Relaxed structures from a DFT study of Cp adsorbed on Ru(10-15)

They can include metastable forms and reference structures, such as a clean host or a free molecule. Learned potentials proposed many of the starting structures, and made any amorphous part.

A slab (C5H5Ru80), relaxed in rev-vdW-DF2 with the first 40 atoms held:
90
Lattice="12.5651 0 0 -1.1695 10.7792 0 0 0 22.5" pbc="T T F"
Ru 6.883 0.747 6
Ru 6.591 3.442 6
Ru 6.299 6.136 6
Ru 6.006 8.831 6
Ru 0.308 0.034 6.134
Ru 0.016 2.728 6.134
Ru -0.276 5.423 6.134
Ru -0.569 8.118 6.134
Ru 4.544 1.856 6.804
Ru 4.252 4.551 6.804
Ru 3.96 7.246 6.804
Ru 3.667 9.941 6.804
Ru 10.535 1.143 6.937
Ru 10.242 3.838 6.937
Ru 9.95 6.533 6.937
Ru 9.657 9.227 6.937
Ru 2.498 0.271 7.607
Ru 2.205 2.966 7.607
Ru 1.913 5.661 7.607
Ru 1.621 8.355 7.607
Ru 8.196 2.252 7.741
Ru 7.903 4.947 7.741
Ru 7.611 7.642 7.741
Ru 7.318 10.337 7.741
Ru 0.159 1.381 8.411
Ru -0.134 4.075 8.411
Ru -0.426 6.77 8.411
Ru -0.718 9.465 8.411
Ru 6.149 0.667 8.544
Ru 5.857 3.362 8.544
Ru 5.564 6.057 8.544
Ru 5.272 8.752 8.544
Ru 10.385 2.49 9.214
Ru 10.092 5.185 9.214
Ru 9.8 7.88 9.214
Ru 9.508 10.574 9.214
Ru 3.81 1.777 9.348
Ru 3.518 4.471 9.348
Ru 3.225 7.166 9.348
Ru 2.933 9.861 9.348
Ru 8.347 0.906 10.008
Ru 8.052 3.6 10.021
Ru 7.763 6.295 10.008
Ru 7.473 8.991 10.006
Ru 1.766 0.189 10.112
Ru 1.469 2.885 10.112
Ru 1.181 5.583 10.112
Ru 0.895 8.277 10.115
Ru 5.997 2.011 10.784
Ru 5.704 4.713 10.786
Ru 5.419 7.407 10.791
Ru 5.127 10.099 10.792
Ru 11.969 1.298 10.934
Ru 11.676 3.994 10.933
Ru 11.386 6.69 10.932
Ru 11.094 9.383 10.932
Ru 3.918 0.429 11.641
Ru 3.601 3.119 11.608
Ru 3.334 5.811 11.641
Ru 9.64 2.408 11.727
Ru 9.347 5.106 11.729
Ru 9.043 7.796 11.744
Ru 3.056 8.512 11.66
Ru 8.749 10.493 11.745
Ru 1.575 1.53 12.323
Ru 1.281 4.229 12.322
Ru 0.995 6.925 12.325
Ru 0.703 9.618 12.326
Ru 7.568 0.797 12.454
Ru 6.979 6.239 12.453
Ru 6.684 8.906 12.469
Ru 7.298 3.519 12.551
Ru 11.89 2.654 13.082
Ru 11.597 5.349 13.079
Ru 11.3 8.041 13.079
Ru 11.007 10.737 13.08
Ru 5.26 1.926 13.239
Ru 4.973 4.644 13.244
Ru 4.733 7.353 13.217
Ru 4.447 10.005 13.219
C 7.541 2.806 14.749
C 7.423 4.228 14.742
H 8.488 2.274 14.847
H 8.268 4.91 14.842
C 6.24 2.224 15.12
C 6.041 4.587 15.111
C 5.317 3.338 15.28
H 6.166 1.302 15.702
H 5.811 5.492 15.678
H 4.359 3.258 15.792

A slab (C5H5Ru80), relaxed in rev-vdW-DF2 with the first 40 atoms held:
90
Lattice="12.5651 0 0 -1.1695 10.7792 0 0 0 22.5" pbc="T T F"
Ru 6.883 0.747 6
Ru 6.591 3.442 6
Ru 6.299 6.136 6
Ru 6.006 8.831 6
Ru 0.308 0.034 6.134
Ru 0.016 2.728 6.134
Ru -0.276 5.423 6.134
Ru -0.569 8.118 6.134
Ru 4.544 1.856 6.804
Ru 4.252 4.551 6.804
Ru 3.96 7.246 6.804
Ru 3.667 9.941 6.804
Ru 10.535 1.143 6.937
Ru 10.242 3.838 6.937
Ru 9.95 6.533 6.937
Ru 9.657 9.227 6.937
Ru 2.498 0.271 7.607
Ru 2.205 2.966 7.607
Ru 1.913 5.661 7.607
Ru 1.621 8.355 7.607
Ru 8.196 2.252 7.741
Ru 7.903 4.947 7.741
Ru 7.611 7.642 7.741
Ru 7.318 10.337 7.741
Ru 0.159 1.381 8.411
Ru -0.134 4.075 8.411
Ru -0.426 6.77 8.411
Ru -0.718 9.465 8.411
Ru 6.149 0.667 8.544
Ru 5.857 3.362 8.544
Ru 5.564 6.057 8.544
Ru 5.272 8.752 8.544
Ru 10.385 2.49 9.214
Ru 10.092 5.185 9.214
Ru 9.8 7.88 9.214
Ru 9.508 10.574 9.214
Ru 3.81 1.777 9.348
Ru 3.518 4.471 9.348
Ru 3.225 7.166 9.348
Ru 2.933 9.861 9.348
Ru 8.347 0.908 10.012
Ru 8.056 3.601 10.008
Ru 7.764 6.297 10.008
Ru 7.47 8.989 10.012
Ru 1.758 0.19 10.114
Ru 1.477 2.882 10.121
Ru 1.183 5.58 10.112
Ru 0.892 8.279 10.119
Ru 6.001 2.014 10.793
Ru 5.711 4.712 10.792
Ru 5.419 7.404 10.794
Ru 5.123 10.101 10.794
Ru 11.675 3.995 10.932
Ru 11.38 6.687 10.935
Ru 11.966 1.291 10.961
Ru 11.089 9.39 10.958
Ru 3.635 3.127 11.641
Ru 3.345 5.815 11.642
Ru 3.052 8.505 11.64
Ru 3.92 0.426 11.655
Ru 9.62 2.416 11.728
Ru 9.329 5.101 11.743
Ru 9.037 7.789 11.728
Ru 8.748 10.492 11.708
Ru 1.6 1.561 12.318
Ru 1.28 4.214 12.321
Ru 0.984 6.935 12.321
Ru 0.731 9.594 12.314
Ru 7.541 0.824 12.471
Ru 7.254 3.513 12.47
Ru 6.965 6.21 12.472
Ru 6.664 8.902 12.471
Ru 11.886 2.715 13.099
Ru 11.604 5.348 13.069
Ru 11.317 7.986 13.092
Ru 5.317 1.944 13.229
Ru 5.026 4.635 13.229
Ru 4.734 7.329 13.23
Ru 4.444 10.025 13.229
Ru 11.032 10.74 13.243
H 8.457 10.722 14.773
C 9.535 10.724 14.916
C 11.531 1.115 15.078
C 10.362 9.562 15.098
H 11.153 2.139 15.232
H 9.991 8.536 15.187
C 0.313 0.661 15.307
C -0.86 10.013 15.33
H 1.176 1.297 15.491
H 0.001 9.382 15.538

A slab (C5H5Ru80), relaxed in rev-vdW-DF2 with the first 40 atoms held:
90
Lattice="12.5651 0 0 -1.1695 10.7792 0 0 0 22.5" pbc="T T F"
Ru 6.883 0.747 6
Ru 6.591 3.442 6
Ru 6.299 6.136 6
Ru 6.006 8.831 6
Ru 0.308 0.034 6.134
Ru 0.016 2.728 6.134
Ru -0.276 5.423 6.134
Ru -0.569 8.118 6.134
Ru 4.544 1.856 6.804
Ru 4.252 4.551 6.804
Ru 3.96 7.246 6.804
Ru 3.667 9.941 6.804
Ru 10.535 1.143 6.937
Ru 10.242 3.838 6.937
Ru 9.95 6.533 6.937
Ru 9.657 9.227 6.937
Ru 2.498 0.271 7.607
Ru 2.205 2.966 7.607
Ru 1.913 5.661 7.607
Ru 1.621 8.355 7.607
Ru 8.196 2.252 7.741
Ru 7.903 4.947 7.741
Ru 7.611 7.642 7.741
Ru 7.318 10.337 7.741
Ru 0.159 1.381 8.411
Ru -0.134 4.075 8.411
Ru -0.426 6.77 8.411
Ru -0.718 9.465 8.411
Ru 6.149 0.667 8.544
Ru 5.857 3.362 8.544
Ru 5.564 6.057 8.544
Ru 5.272 8.752 8.544
Ru 10.385 2.49 9.214
Ru 10.092 5.185 9.214
Ru 9.8 7.88 9.214
Ru 9.508 10.574 9.214
Ru 3.81 1.777 9.348
Ru 3.518 4.471 9.348
Ru 3.225 7.166 9.348
Ru 2.933 9.861 9.348
Ru 8.348 0.91 10.007
Ru 8.056 3.601 10.009
Ru 7.762 6.292 10.006
Ru 7.468 8.99 10.002
Ru 1.767 0.193 10.116
Ru 1.478 2.882 10.12
Ru 1.185 5.586 10.121
Ru 0.89 8.274 10.118
Ru 6.005 2.015 10.793
Ru 5.711 4.711 10.795
Ru 5.42 7.405 10.794
Ru 5.124 10.1 10.794
Ru 11.968 1.294 10.946
Ru 11.673 3.993 10.934
Ru 11.382 6.691 10.944
Ru 11.104 9.383 10.937
Ru 3.93 0.43 11.647
Ru 3.638 3.124 11.643
Ru 3.346 5.814 11.645
Ru 3.054 8.507 11.644
Ru 9.63 2.404 11.741
Ru 9.336 5.109 11.742
Ru 9.037 7.787 11.711
Ru 8.744 10.498 11.712
Ru 1.575 1.546 12.325
Ru 1.286 4.227 12.318
Ru 0.988 6.916 12.327
Ru 0.745 9.625 12.305
Ru 7.55 0.822 12.47
Ru 7.256 3.515 12.472
Ru 6.966 6.21 12.47
Ru 6.669 8.905 12.469
Ru 11.888 2.68 13.083
Ru 11.597 5.321 13.083
Ru 11.324 8.066 13.143
Ru 11.036 10.733 13.149
Ru 5.321 1.943 13.229
Ru 5.029 4.635 13.232
Ru 4.74 7.33 13.229
Ru 4.449 10.028 13.228
H 8.716 9.302 15.031
C 9.802 9.365 15.085
C 10.689 8.235 15.201
C -0.532 8.756 15.19
C -0.625 10.224 15.195
C 10.547 10.58 15.246
H 1.37 0.096 15.477
H 10.372 7.243 15.524
H 0.358 8.216 15.506
H 11.291 0.75 15.571

A slab (C5H5Ru80), relaxed in rev-vdW-DF2 with the first 40 atoms held:
90
Lattice="12.5651 0 0 -1.1695 10.7792 0 0 0 22.5" pbc="T T F"
Ru 6.883 0.747 6
Ru 6.591 3.442 6
Ru 6.299 6.136 6
Ru 6.006 8.831 6
Ru 0.308 0.034 6.134
Ru 0.016 2.728 6.134
Ru -0.276 5.423 6.134
Ru -0.569 8.118 6.134
Ru 4.544 1.856 6.804
Ru 4.252 4.551 6.804
Ru 3.96 7.246 6.804
Ru 3.667 9.941 6.804
Ru 10.535 1.143 6.937
Ru 10.242 3.838 6.937
Ru 9.95 6.533 6.937
Ru 9.657 9.227 6.937
Ru 2.498 0.271 7.607
Ru 2.205 2.966 7.607
Ru 1.913 5.661 7.607
Ru 1.621 8.355 7.607
Ru 8.196 2.252 7.741
Ru 7.903 4.947 7.741
Ru 7.611 7.642 7.741
Ru 7.318 10.337 7.741
Ru 0.159 1.381 8.411
Ru -0.134 4.075 8.411
Ru -0.426 6.77 8.411
Ru -0.718 9.465 8.411
Ru 6.149 0.667 8.544
Ru 5.857 3.362 8.544
Ru 5.564 6.057 8.544
Ru 5.272 8.752 8.544
Ru 10.385 2.49 9.214
Ru 10.092 5.185 9.214
Ru 9.8 7.88 9.214
Ru 9.508 10.574 9.214
Ru 3.81 1.777 9.348
Ru 3.518 4.471 9.348
Ru 3.225 7.166 9.348
Ru 2.933 9.861 9.348
Ru 8.348 0.907 10.008
Ru 8.055 3.599 10.012
Ru 7.763 6.297 10.012
Ru 7.472 8.99 10.008
Ru 1.768 0.191 10.112
Ru 1.476 2.889 10.12
Ru 1.173 5.58 10.114
Ru 0.892 8.272 10.121
Ru 6.004 2.014 10.794
Ru 5.708 4.711 10.794
Ru 5.416 7.403 10.793
Ru 5.127 10.101 10.792
Ru 11.965 1.297 10.934
Ru 11.09 9.384 10.932
Ru 11.674 4 10.958
Ru 11.382 6.681 10.961
Ru 3.93 0.426 11.642
Ru 3.636 3.116 11.64
Ru 3.05 8.516 11.641
Ru 9.621 2.4 11.728
Ru 9.333 5.103 11.708
Ru 3.335 5.815 11.655
Ru 9.035 7.805 11.728
Ru 8.744 10.491 11.743
Ru 1.568 1.546 12.321
Ru 1.316 4.204 12.315
Ru 1.016 6.951 12.318
Ru 0.695 9.603 12.321
Ru 7.55 0.821 12.472
Ru 7.249 3.512 12.471
Ru 6.956 6.213 12.472
Ru 6.669 8.903 12.47
Ru 11.9 2.596 13.092
Ru 11.301 8.104 13.098
Ru 11.019 10.738 13.069
Ru 5.319 1.94 13.23
Ru 5.028 4.636 13.229
Ru 11.618 5.35 13.243
Ru 4.732 7.333 13.229
Ru 4.441 10.025 13.229
H 9.048 5.259 14.773
C 10.125 5.292 14.916
C 10.986 4.154 15.095
C 10.917 6.486 15.081
H 10.644 3.118 15.194
H 10.509 7.498 15.228
C -0.249 4.645 15.326
C -0.289 6.072 15.31
H 0.631 4.039 15.53
H 0.555 6.732 15.496

A slab (C5H5Ru80), relaxed in rev-vdW-DF2 with the first 40 atoms held:
90
Lattice="12.5651 0 0 -1.1695 10.7792 0 0 0 22.5" pbc="T T F"
Ru 6.883 0.747 6
Ru 6.591 3.442 6
Ru 6.299 6.136 6
Ru 6.006 8.831 6
Ru 0.308 0.034 6.134
Ru 0.016 2.728 6.134
Ru -0.276 5.423 6.134
Ru -0.569 8.118 6.134
Ru 4.544 1.856 6.804
Ru 4.252 4.551 6.804
Ru 3.96 7.246 6.804
Ru 3.667 9.941 6.804
Ru 10.535 1.143 6.937
Ru 10.242 3.838 6.937
Ru 9.95 6.533 6.937
Ru 9.657 9.227 6.937
Ru 2.498 0.271 7.607
Ru 2.205 2.966 7.607
Ru 1.913 5.661 7.607
Ru 1.621 8.355 7.607
Ru 8.196 2.252 7.741
Ru 7.903 4.947 7.741
Ru 7.611 7.642 7.741
Ru 7.318 10.337 7.741
Ru 0.159 1.381 8.411
Ru -0.134 4.075 8.411
Ru -0.426 6.77 8.411
Ru -0.718 9.465 8.411
Ru 6.149 0.667 8.544
Ru 5.857 3.362 8.544
Ru 5.564 6.057 8.544
Ru 5.272 8.752 8.544
Ru 10.385 2.49 9.214
Ru 10.092 5.185 9.214
Ru 9.8 7.88 9.214
Ru 9.508 10.574 9.214
Ru 3.81 1.777 9.348
Ru 3.518 4.471 9.348
Ru 3.225 7.166 9.348
Ru 2.933 9.861 9.348
Ru 8.346 0.909 10.004
Ru 8.057 3.602 10.009
Ru 7.764 6.291 10.008
Ru 7.468 8.99 10.003
Ru 1.768 0.191 10.121
Ru 1.477 2.879 10.121
Ru 1.186 5.583 10.118
Ru 0.89 8.271 10.116
Ru 6.004 2.016 10.793
Ru 5.712 4.71 10.795
Ru 5.42 7.405 10.793
Ru 5.124 10.099 10.794
Ru 11.965 1.299 10.941
Ru 11.673 3.994 10.935
Ru 11.104 9.39 10.93
Ru 11.384 6.696 10.953
Ru 3.929 0.428 11.648
Ru 3.634 3.12 11.644
Ru 3.348 5.813 11.643
Ru 3.055 8.506 11.645
Ru 9.63 2.402 11.741
Ru 9.336 5.105 11.741
Ru 9.038 7.793 11.716
Ru 8.739 10.499 11.714
Ru 1.573 1.539 12.329
Ru 1.286 4.229 12.319
Ru 1.011 6.899 12.321
Ru 0.742 9.617 12.306
Ru 7.55 0.82 12.468
Ru 7.255 3.515 12.473
Ru 6.965 6.21 12.47
Ru 6.669 8.905 12.469
Ru 11.881 2.68 13.085
Ru 11.608 5.322 13.081
Ru 11.017 10.694 13.129
Ru 5.319 1.942 13.229
Ru 5.029 4.633 13.231
Ru 4.741 7.329 13.228
Ru 11.317 8.043 13.153
Ru 4.447 10.027 13.229
H 8.914 8.316 15.02
C 9.934 8.695 15.034
C 10.285 10.111 15.097
C -0.343 8.798 15.193
C -0.842 10.181 15.178
C 11.102 7.909 15.296
H 10.747 0.103 15.406
H 0.689 8.526 15.407
H 0.908 0.239 15.565
H 11.121 6.873 15.637
